Relaxed structures: Pbcn W2C(101) on P6/mmm YSi2(11-20)

2 cells of W2C(101) on 3 of YSi2(11-20), with [10-1] along [1-100]; the film is strained by +0.5% and −1.7% in the plane and +0.8% along its normal. The learned potential PET-MAD placed the film on the substrate, for up to three pairs of terminations. DFT then relaxed up to 6 Å on each side of the interface, with the rest of the substrate held and the rest of the film rigid, and the same atoms of each slab alone.

The strained slab of Pbcn W2C(101) alone (28 C and 56 W atoms), relaxed in r2SCAN+rVV10:
84
Lattice="0 7.0437 0 -11.926 0 0 0 0 25.6" pbc="T T F"
W -7.302 3.393 6.899
W -1.339 3.393 6.899
C -6.881 6.998 7.599
C -0.918 6.999 7.599
C -11.404 3.422 7.698
C -5.441 3.422 7.698
W -8.374 5.578 7.726
W -2.411 5.578 7.726
W -11.345 5.556 7.855
W -5.383 5.556 7.855
W -11.486 1.391 8.322
W -5.524 1.391 8.322
W -8.238 1.397 8.354
W -2.275 1.397 8.354
W -9.991 3.681 9.316
W -4.028 3.681 9.316
W -6.954 3.632 9.393
W -0.991 3.632 9.393
C -9.896 1.585 9.659
C -3.933 1.584 9.659
C -8.433 5.112 9.707
C -2.47 5.112 9.707
W -9.969 6.515 9.929
W -4.006 6.515 9.929
W -6.948 6.587 9.998
W -0.985 6.587 9.998
W -8.426 1.717 11.126
W -2.463 1.718 11.126
W -11.379 1.736 11.168
W -5.416 1.736 11.167
C -11.38 6.689 11.445
C -5.417 6.689 11.445
C -6.941 3.159 11.47
C -0.978 3.159 11.47
W -11.365 4.588 11.722
W -5.402 4.588 11.722
W -8.407 4.64 11.757
W -2.444 4.64 11.757
W -6.921 6.839 12.911
W -0.958 6.839 12.911
W -9.901 6.875 12.943
W -3.938 6.875 12.943
C -8.395 1.264 13.207
C -2.432 1.264 13.207
C -9.933 4.786 13.209
C -3.97 4.786 13.209
W -9.903 2.696 13.476
W -6.921 2.731 13.51
W -3.94 2.696 13.476
W -0.958 2.731 13.51
W -8.39 4.896 14.64
W -2.427 4.896 14.64
W -11.371 4.944 14.711
W -5.408 4.944 14.711
C -11.375 2.858 14.989
C -5.412 2.858 14.989
C -6.934 6.36 14.979
C -0.971 6.36 14.979
W -11.4 0.775 15.207
W -5.438 0.775 15.207
W -8.415 0.78 15.262
W -2.452 0.78 15.262
W -6.938 3.048 16.498
W -0.975 3.048 16.498
W -9.901 3.072 16.518
W -3.938 3.072 16.518
C -9.912 0.937 16.696
C -3.949 0.937 16.696
C -8.405 4.472 16.836
C -2.442 4.472 16.836
W -9.906 5.863 16.891
W -3.943 5.863 16.891
W -6.964 5.953 17.032
W -1 5.953 17.032
W -8.217 1.178 17.946
W -2.254 1.178 17.946
W -11.372 0.916 18.116
W -5.409 0.916 18.116
W -11.415 3.919 18.448
W -5.452 3.919 18.448
C -11.294 5.966 18.509
C -5.331 5.966 18.509
C -6.788 2.417 18.663
C -0.825 2.417 18.663

The interface (28 C, 36 Si, 56 W and 18 Y atoms), relaxed in r2SCAN+rVV10:
138
Lattice="0 7.0437 0 -11.926 0 0 0 0 38.4" pbc="T T F"
Si -9.939 1.231 7.63
Si -5.964 1.231 7.63
Si -1.988 1.231 7.63
Si -9.941 5.827 7.634
Si -5.966 5.827 7.634
Si -1.99 5.827 7.634
Y -7.955 3.533 7.899
Y -3.98 3.533 7.899
Y -0.005 3.533 7.899
Y -7.954 0.005 9.689
Y -3.978 0.005 9.689
Y -0.003 0.005 9.689
Si -9.941 2.324 9.714
Si -5.965 2.324 9.714
Si -1.99 2.324 9.714
Si -9.943 4.73 9.717
Si -5.967 4.73 9.717
Si -1.992 4.73 9.717
Si -9.94 1.167 11.733
Si -5.964 1.167 11.733
Si -1.989 1.167 11.733
Y -7.952 3.525 11.744
Y -3.977 3.525 11.744
Y -0.002 3.525 11.744
Si -9.935 5.884 11.735
Si -5.96 5.884 11.735
Si -1.984 5.884 11.735
Si -9.891 2.362 13.727
Si -1.999 2.356 13.749
Si -9.919 4.696 13.717
Y -7.946 7.021 13.707
Y -3.962 7.003 13.705
Y -0.002 7.015 13.657
Si -5.972 2.389 13.765
Si -2.006 4.712 13.78
Si -5.969 4.778 13.818
Y -4.034 3.395 15.636
Y -11.902 3.556 15.578
Si -5.923 0.883 15.707
Si -1.916 1.04 15.728
Si -10.021 1.111 15.701
Y -7.914 3.478 15.702
Si -9.961 5.81 15.765
Si -1.979 5.714 15.945
Si -5.846 5.552 16.171
Si -2.039 2.587 17.434
Y -7.965 6.86 17.568
Si -5.995 2.106 17.673
Si -9.557 2.2 17.668
Si -9.989 4.596 17.819
Y -0.024 0.044 17.895
Y -3.721 0.052 17.935
Si -0.311 4.061 18.534
Si -6.024 4.479 18.46
W -7.592 2.282 19.72
W -4.619 2.522 19.703
C -1.649 0.219 19.782
W -10.62 2.495 19.809
C -7.562 0.235 19.905
W -1.646 2.282 19.857
C -3.1 3.837 19.949
C -9.015 3.799 20.001
W -10.518 5.235 20.311
W -7.599 5.273 20.311
W -1.668 5.289 20.275
W -4.564 5.222 20.4
W -3.188 0.393 21.319
W -9.134 0.385 21.371
W -0.179 0.47 21.408
W -6.18 0.494 21.464
C -4.617 1.892 21.673
C -0.166 5.415 21.705
C -10.567 1.881 21.766
C -6.14 5.429 21.755
W -6.131 3.31 22.023
W -0.158 3.335 22.034
W -9.099 3.359 22.069
W -3.133 3.35 22.068
W -10.575 5.539 23.177
W -4.601 5.541 23.179
W -7.581 5.596 23.236
W -1.619 5.607 23.205
C -9.114 7.014 23.433
C -3.147 7.028 23.421
C -7.574 3.496 23.51
C -1.61 3.507 23.507
W -1.616 1.384 23.742
W -10.561 1.443 23.8
W -7.581 1.383 23.753
W -4.594 1.458 23.766
W -9.086 3.642 24.94
W -3.123 3.642 24.94
W -6.102 3.677 24.973
W -0.139 3.677 24.973
C -6.134 1.588 25.238
C -0.171 1.588 25.238
C -10.559 5.11 25.236
C -4.596 5.11 25.236
W -6.104 6.542 25.505
W -0.141 6.542 25.505
W -9.085 6.577 25.54
W -3.122 6.577 25.54
W -10.567 1.701 26.692
W -4.604 1.701 26.692
W -7.582 1.761 26.745
W -1.619 1.761 26.745
C -9.105 3.161 27.038
C -3.143 3.161 27.038
C -7.575 6.7 26.97
C -1.612 6.7 26.97
W -10.562 4.637 27.295
W -7.593 4.603 27.253
W -4.599 4.637 27.295
W -1.631 4.603 27.253
W -9.056 6.817 28.464
W -3.093 6.817 28.464
W -6.135 6.868 28.5
W -0.172 6.868 28.5
C -10.546 1.253 28.743
C -4.583 1.253 28.743
C -6.123 4.775 28.753
C -0.16 4.775 28.753
W -6.106 2.703 28.991
W -0.143 2.703 28.991
W -9.117 2.763 29.139
W -3.154 2.763 29.139
W -10.422 5.047 30.019
W -4.459 5.047 30.019
W -7.67 4.847 30.146
W -1.707 4.847 30.146
W -10.604 0.604 30.641
W -4.641 0.604 30.641
W -7.486 0.826 30.571
W -1.523 0.826 30.571
C -7.536 2.847 30.584
C -1.573 2.847 30.584
C -8.958 6.373 30.798
C -2.995 6.373 30.798

The strained slab of Pbcn W2C(101) alone (28 C and 56 W atoms), relaxed in r2SCAN+rVV10:
84
Lattice="0 7.0437 0 -11.926 0 0 0 0 25.6" pbc="T T F"
C -8.949 3.82 7.159
C -2.986 3.82 7.159
C -7.523 0.249 7.42
C -1.56 0.249 7.42
W -10.603 2.577 7.423
W -4.64 2.577 7.423
W -7.545 2.28 7.521
W -1.581 2.28 7.521
W -7.657 5.324 7.875
W -1.694 5.324 7.875
W -10.388 5.155 8.048
W -4.425 5.155 8.048
W -9.141 0.396 8.911
W -3.178 0.396 8.911
W -6.117 0.425 9.022
W -0.154 0.425 9.022
C -10.563 1.896 9.306
C -4.6 1.896 9.306
C -6.117 5.392 9.268
C -0.153 5.392 9.268
W -6.148 3.308 9.563
W -0.185 3.308 9.563
W -9.073 3.386 9.553
W -3.11 3.386 9.553
W -10.576 5.571 10.738
W -4.613 5.571 10.738
W -7.58 5.58 10.767
W -1.617 5.58 10.767
C -9.095 7.023 10.989
C -3.132 7.023 10.989
C -7.579 3.484 11.06
C -1.616 3.484 11.06
W -7.577 1.377 11.335
W -1.614 1.377 11.335
W -10.548 1.451 11.35
W -4.585 1.451 11.35
W -9.079 3.641 12.502
W -3.116 3.641 12.502
W -6.096 3.676 12.535
W -0.133 3.676 12.535
C -6.128 1.588 12.801
C -0.165 1.588 12.801
C -10.553 5.109 12.798
C -4.59 5.109 12.798
W -6.098 6.541 13.067
W -0.135 6.541 13.067
W -9.079 6.576 13.102
W -3.116 6.576 13.102
W -10.56 1.701 14.254
W -4.597 1.701 14.254
W -7.575 1.76 14.307
W -1.612 1.76 14.307
C -7.569 6.699 14.532
C -1.606 6.699 14.532
C -9.099 3.161 14.6
C -3.136 3.161 14.6
W -7.587 4.603 14.815
W -1.624 4.603 14.815
W -10.556 4.636 14.857
W -4.593 4.636 14.857
W -9.05 6.817 16.026
W -3.086 6.817 16.026
W -6.129 6.868 16.062
W -0.166 6.868 16.062
C -10.54 1.252 16.305
C -4.577 1.252 16.305
C -6.117 4.774 16.315
C -0.153 4.774 16.315
W -6.1 2.702 16.553
W -0.137 2.702 16.553
W -9.111 2.763 16.701
W -3.148 2.763 16.701
W -10.415 5.046 17.582
W -4.452 5.046 17.582
W -7.664 4.846 17.708
W -1.701 4.846 17.708
W -7.48 0.826 18.134
W -1.517 0.826 18.134
C -7.529 2.846 18.146
C -1.566 2.846 18.146
W -10.597 0.604 18.203
W -4.634 0.604 18.203
C -8.951 6.372 18.36
C -2.988 6.372 18.36

The interface (28 C, 36 Si, 56 W and 18 Y atoms), relaxed in r2SCAN+rVV10:
138
Lattice="0 7.0437 0 -11.926 0 0 0 0 38.4" pbc="T T F"
Si -9.939 1.231 7.377
Si -5.964 1.231 7.377
Si -1.988 1.231 7.377
Si -9.941 5.827 7.381
Si -5.966 5.827 7.381
Si -1.99 5.827 7.381
Y -7.955 3.533 7.646
Y -3.98 3.533 7.646
Y -0.005 3.533 7.646
Y -7.954 0.005 9.436
Y -3.978 0.005 9.436
Y -0.003 0.005 9.436
Si -9.941 2.324 9.461
Si -5.965 2.324 9.461
Si -1.99 2.324 9.461
Si -9.943 4.73 9.464
Si -5.967 4.73 9.464
Si -1.992 4.73 9.464
Si -9.94 1.167 11.48
Si -5.964 1.167 11.48
Si -1.989 1.167 11.48
Y -7.952 3.525 11.492
Y -3.977 3.525 11.492
Y -0.002 3.525 11.492
Si -9.935 5.884 11.482
Si -5.96 5.884 11.482
Si -1.984 5.884 11.482
Y -7.994 0.049 13.428
Y -3.955 0.054 13.362
Y -0.006 0.02 13.473
Si -9.996 2.387 13.487
Si -1.951 2.383 13.457
Si -5.975 2.453 13.488
Si -9.99 4.742 13.532
Si -1.949 4.724 13.499
Si -5.979 4.885 13.675
Y -3.935 3.542 15.32
Si -5.939 0.949 15.37
Y -8.037 3.543 15.357
Si -9.922 1.23 15.53
Si -2.056 1.272 15.509
Si -2.176 5.952 15.485
Y -0.021 3.546 15.586
Si -9.846 5.867 15.614
Si -5.886 4.909 16.998
Si -6.09 2.514 17.115
Y -0.05 0.022 17.159
Y -7.815 0.032 17.563
Y -4.045 0.153 17.601
Si -1.883 4.854 17.555
Si -9.896 2.327 17.678
Si -1.929 2.407 17.712
Si -10.045 4.766 17.787
Si -4.211 3.457 18.413
C -5.893 0.064 19.384
W -11.847 2.132 19.372
C -11.766 0.095 19.521
W -6.031 2.096 19.536
C -7.44 3.594 19.546
C -1.382 3.551 19.472
W -11.825 5.094 19.747
W -5.873 5.069 19.684
W -8.771 4.983 19.932
W -2.799 4.991 19.904
W -7.508 0.099 20.918
W -1.526 0.151 20.912
W -4.477 0.206 21.014
W -10.442 0.225 21.093
C -8.905 1.603 21.195
C -2.951 1.613 21.179
C -10.413 5.124 21.238
C -4.472 5.138 21.213
W -10.414 3.013 21.539
W -4.42 3.046 21.528
W -1.513 3.081 21.538
W -7.507 3.064 21.611
W -11.889 5.332 22.733
W -8.923 5.273 22.718
W -5.91 5.344 22.748
W -2.968 5.283 22.71
C -11.892 3.225 22.99
C -5.915 3.239 22.997
C -7.438 6.752 22.989
C -1.485 6.754 22.964
W -11.872 1.124 23.265
W -5.902 1.137 23.262
W -8.872 1.186 23.347
W -2.934 1.181 23.315
W -10.427 3.414 24.499
W -7.433 3.381 24.464
W -4.459 3.411 24.498
W -1.476 3.372 24.454
C -10.443 1.323 24.77
C -4.48 1.323 24.77
C -8.905 4.844 24.767
C -2.942 4.844 24.767
W -10.413 6.276 25.036
W -4.45 6.276 25.036
W -7.431 6.311 25.071
W -1.468 6.311 25.071
W -8.919 1.43 26.22
W -2.956 1.43 26.22
W -11.892 1.489 26.27
W -5.929 1.489 26.27
C -7.455 2.915 26.504
C -1.492 2.915 26.504
C -11.884 6.426 26.515
C -5.921 6.426 26.515
W -11.884 4.328 26.812
W -5.921 4.328 26.812
W -8.905 4.38 26.85
W -2.942 4.38 26.85
W -7.433 6.538 27.978
W -1.47 6.538 27.978
W -10.466 6.581 28.047
W -4.503 6.581 28.047
C -8.936 0.955 28.272
C -2.973 0.955 28.272
C -10.4 4.48 28.328
C -4.437 4.48 28.328
W -10.481 2.396 28.622
W -7.436 2.411 28.559
W -4.518 2.396 28.622
W -1.473 2.411 28.559
W -6.037 4.647 29.664
W -0.074 4.647 29.664
W -8.763 4.682 29.674
W -2.8 4.682 29.674
W -11.802 0.506 30.159
W -8.894 0.489 30.247
W -5.839 0.506 30.159
W -2.931 0.489 30.247
C -11.862 2.616 30.225
C -5.899 2.616 30.225
C -7.38 6.139 30.268
C -1.417 6.139 30.268
W -7.74 2.685 31.044
W -1.777 2.685 31.044

The strained slab of Pbcn W2C(101) alone (28 C and 56 W atoms), relaxed in r2SCAN+rVV10:
84
Lattice="0 7.0437 0 -11.926 0 0 0 0 25.6" pbc="T T F"
C -7.346 3.679 6.916
C -1.383 3.679 6.916
C -11.872 0.127 7.129
C -5.909 0.127 7.129
W -6.008 2.168 7.188
W -0.044 2.168 7.188
W -5.963 5.143 7.532
W 0 5.143 7.532
W -8.809 4.916 7.635
W -2.846 4.916 7.635
W -7.518 0.131 8.585
W -1.555 0.131 8.585
W -10.429 0.198 8.656
W -4.466 0.198 8.656
C -8.937 1.604 8.804
C -2.974 1.604 8.804
C -10.449 5.13 8.91
C -4.486 5.13 8.91
W -10.417 3.017 9.1
W -7.476 3.034 9.069
W -4.454 3.017 9.1
W -1.513 3.034 9.069
W -8.968 5.311 10.346
W -3.005 5.311 10.346
W -11.922 5.306 10.369
W -5.959 5.306 10.369
C -11.911 3.207 10.591
C -5.948 3.207 10.591
C -7.461 6.755 10.618
C -1.498 6.755 10.618
W -11.884 1.13 10.883
W -5.921 1.13 10.883
W -8.91 1.176 10.96
W -2.947 1.176 10.96
W -10.459 3.409 12.127
W -7.475 3.359 12.067
W -4.496 3.409 12.127
W -1.512 3.359 12.067
C -10.468 1.32 12.395
C -4.505 1.32 12.395
C -8.93 4.842 12.392
C -2.967 4.842 12.392
W -10.438 6.274 12.661
W -7.456 6.309 12.696
W -4.475 6.274 12.661
W -1.493 6.309 12.696
W -8.944 1.427 13.845
W -2.981 1.427 13.845
W -11.917 1.486 13.895
W -5.954 1.486 13.895
C -7.48 2.913 14.129
C -1.517 2.913 14.129
C -11.909 6.423 14.14
C -5.946 6.423 14.14
W -11.909 4.326 14.437
W -5.946 4.326 14.437
W -8.93 4.378 14.475
W -2.967 4.378 14.475
W -7.458 6.535 15.602
W -1.495 6.535 15.602
W -10.491 6.578 15.672
W -4.528 6.578 15.672
C -8.961 0.952 15.897
C -2.998 0.952 15.897
C -10.425 4.478 15.953
C -4.462 4.478 15.953
W -10.506 2.394 16.247
W -7.461 2.409 16.184
W -4.543 2.394 16.247
W -1.498 2.409 16.184
W -6.062 4.645 17.289
W -0.099 4.645 17.289
W -8.788 4.679 17.299
W -2.825 4.679 17.299
W -11.827 0.504 17.784
W -5.864 0.504 17.784
W -8.919 0.487 17.872
W -2.956 0.487 17.872
C -11.887 2.614 17.85
C -5.924 2.614 17.85
C -7.405 6.137 17.893
C -1.442 6.137 17.893
W -7.765 2.682 18.669
W -1.802 2.682 18.669
